Relaxed structures from a DFT study of Si on Hf's site in HfSiO4 (I41/amd)

They can include metastable forms, forms that only their symmetry keeps from distorting, and reference structures, such as a clean host or a free molecule. Many lattices were held, and may come from another functional. Learned potentials proposed many of the starting structures, and made any amorphous part.

A supercell with the defect (29 Hf, 120 O and 31 Si atoms, charge -1, net moment 1 μB), relaxed in HSE06:
180
Lattice="9.8718 3.2906 8.9562 3.2906 -9.8718 -8.9562 -3.2906 9.8718 -8.9562" pbc="T T T"
O 0.057 0.362 -16.643
Si 0 1.644 -15.676
O 1.225 -1.698 -15.237
O 1.206 1.618 -14.549
Hf 3.263 1.644 -14.176
O 3.29 -0.434 -13.776
O -0.008 3.727 -13.104
Si 3.296 -1.641 -12.686
Hf -0.007 1.641 -12.703
O 2.089 -4.964 -12.28
O 2.073 1.644 -12.264
O 4.495 1.627 -12.281
O 2.079 -1.629 -11.613
O 4.514 -1.63 -11.613
Si 3.306 -4.95 -11.183
Si 3.29 1.636 -11.191
Hf 0.003 4.933 -11.203
O -0.009 0.43 -10.784
O 6.599 0.426 -10.774
O 6.54 2.838 -10.8
O -0.008 2.862 -10.784
O 3.277 -3.685 -10.161
O 3.377 -6.12 -10.086
O 3.296 0.426 -10.107
O 3.287 2.849 -10.11
Hf 3.293 -1.667 -9.695
Si -0.006 1.645 -9.709
Si 6.589 1.648 -9.7
Hf 3.284 4.934 -9.711
O 1.209 -1.639 -9.294
O 5.377 -1.648 -9.294
O -1.221 4.947 -9.289
O 1.201 4.935 -9.299
O 5.274 4.946 -9.227
O 5.389 -4.906 -8.61
O 1.209 1.641 -8.627
O 5.378 1.64 -8.614
O 7.811 1.679 -8.627
O -1.205 8.223 -8.616
Hf 3.295 -5.024 -8.244
Si 6.586 -1.64 -8.208
Hf 3.294 1.639 -8.218
Si -0.004 4.937 -8.211
Si 6.556 4.933 -8.218
O 3.295 -2.87 -7.82
O 3.298 -0.437 -7.793
O 3.261 3.713 -7.79
O 3.256 6.157 -7.787
O 3.324 -6.9 -7.585
O 6.599 -2.85 -7.124
O 6.583 -0.424 -7.131
O -0.005 3.722 -7.133
O 6.559 3.726 -7.109
O 0.008 6.149 -7.128
O 6.571 6.145 -7.111
Hf 6.567 -4.929 -6.723
Si 3.297 -1.67 -6.731
Hf 0.002 1.646 -6.729
Hf 6.587 1.66 -6.717
Si 3.282 4.933 -6.721
Hf 0.002 8.218 -6.713
O 2.054 -4.883 -6.275
O 4.529 -4.872 -6.273
O 2.082 1.636 -6.322
O 4.51 1.649 -6.303
O 8.656 1.613 -6.286
O 2.077 8.239 -6.302
O 4.504 8.233 -6.308
O 2.083 -1.658 -5.646
O 4.508 -1.656 -5.639
O 8.661 -1.627 -5.64
O 2.074 4.935 -5.633
O 4.493 4.932 -5.633
O 8.653 4.903 -5.614
Si 3.291 -4.928 -5.233
Hf 6.592 -1.648 -5.225
Si 3.288 1.642 -5.239
Si 9.875 1.627 -5.211
Hf 0.001 4.937 -5.213
Hf 6.589 4.941 -5.231
Si 3.295 8.239 -5.224
O 6.591 -6.15 -4.822
O 6.608 -3.718 -4.806
O 0.046 0.43 -4.846
O 6.578 0.431 -4.809
O 0.05 2.857 -4.821
O 6.585 2.86 -4.806
O 0.011 7.013 -4.807
O 6.576 7.021 -4.801
O 9.836 -3.706 -4.167
O 3.289 -3.724 -4.128
O 3.293 0.434 -4.147
O 9.874 0.421 -4.125
O 3.271 2.846 -4.14
O 9.869 2.843 -4.134
O 3.295 7.022 -4.145
O 3.299 9.45 -4.14
Si -0.058 1.636 -3.762
Si 6.599 -4.939 -3.73
Hf 3.302 -1.663 -3.745
Hf 9.879 -1.664 -3.723
Si 6.6 1.645 -3.734
Hf 3.283 4.948 -3.742
Si 6.578 8.24 -3.728
O 1.228 -1.641 -3.339
O 5.369 -1.641 -3.322
O 7.793 -1.629 -3.32
O 1.218 4.946 -3.336
O 5.358 4.932 -3.314
O 7.788 4.944 -3.312
O 5.365 -4.94 -2.667
O 5.38 1.649 -2.653
O 7.792 -4.942 -2.632
O 1.158 1.58 -2.62
O 7.797 1.645 -2.641
O 5.369 8.243 -2.641
O 7.789 8.253 -2.644
Hf 3.351 1.642 -2.279
Hf 9.912 -4.936 -2.178
Si 6.582 -1.638 -2.238
Hf 9.882 1.641 -2.239
Si 6.574 4.947 -2.235
Hf 3.29 8.232 -2.237
O 3.293 -2.856 -1.828
O 9.844 -2.842 -1.838
O 3.298 -0.432 -1.838
O 9.879 -0.425 -1.816
O 3.273 3.704 -1.824
O 3.296 6.142 -1.838
O 6.57 -2.849 -1.156
O 6.573 -0.42 -1.16
O 0.159 -0.348 -1.185
O 6.577 3.727 -1.157
O 6.577 6.164 -1.156
O 6.574 10.372 -1.15
Si 0.428 1.371 -1.014
Si 3.29 4.932 -0.751
Si 3.296 -1.645 -0.747
Si 9.871 -1.646 -0.743
Hf 6.588 1.651 -0.733
Hf 6.581 8.255 -0.745
O 10.973 -4.965 -0.385
O 2.047 1.539 -0.402
O 8.652 1.644 -0.332
O 4.464 1.65 -0.349
O 4.51 8.231 -0.332
O 4.508 -1.637 0.334
O 8.651 -1.642 0.333
O 11.075 -1.648 0.343
O 4.513 4.928 0.32
O 8.654 4.937 0.334
Hf 6.585 -1.65 0.749
Si 3.25 1.624 0.735
Si 9.87 1.642 0.743
Hf 6.576 4.948 0.752
Hf 6.591 11.559 0.79
O 6.573 0.438 1.152
O 6.575 2.858 1.155
O 6.584 7.024 1.157
O 6.583 9.449 1.152
O 3.26 0.421 1.814
O 9.863 0.434 1.828
O 3.226 2.851 1.791
O 9.867 2.858 1.818
Hf 9.886 -1.653 2.238
Si 6.57 1.647 2.243
Si 6.585 8.238 2.238
O 5.367 4.938 2.628
O 7.797 4.937 2.663
O 5.345 1.636 3.304
O 7.788 1.647 3.321
O 7.801 8.232 3.317
Hf 9.874 1.647 3.717
Si 6.566 4.936 3.737
O 9.849 -0.415 4.154
O 6.525 3.7 4.781
Hf 6.57 1.666 5.229
O 8.669 1.711 5.652
O 8.559 4.888 6.154
Si 9.901 1.686 6.705
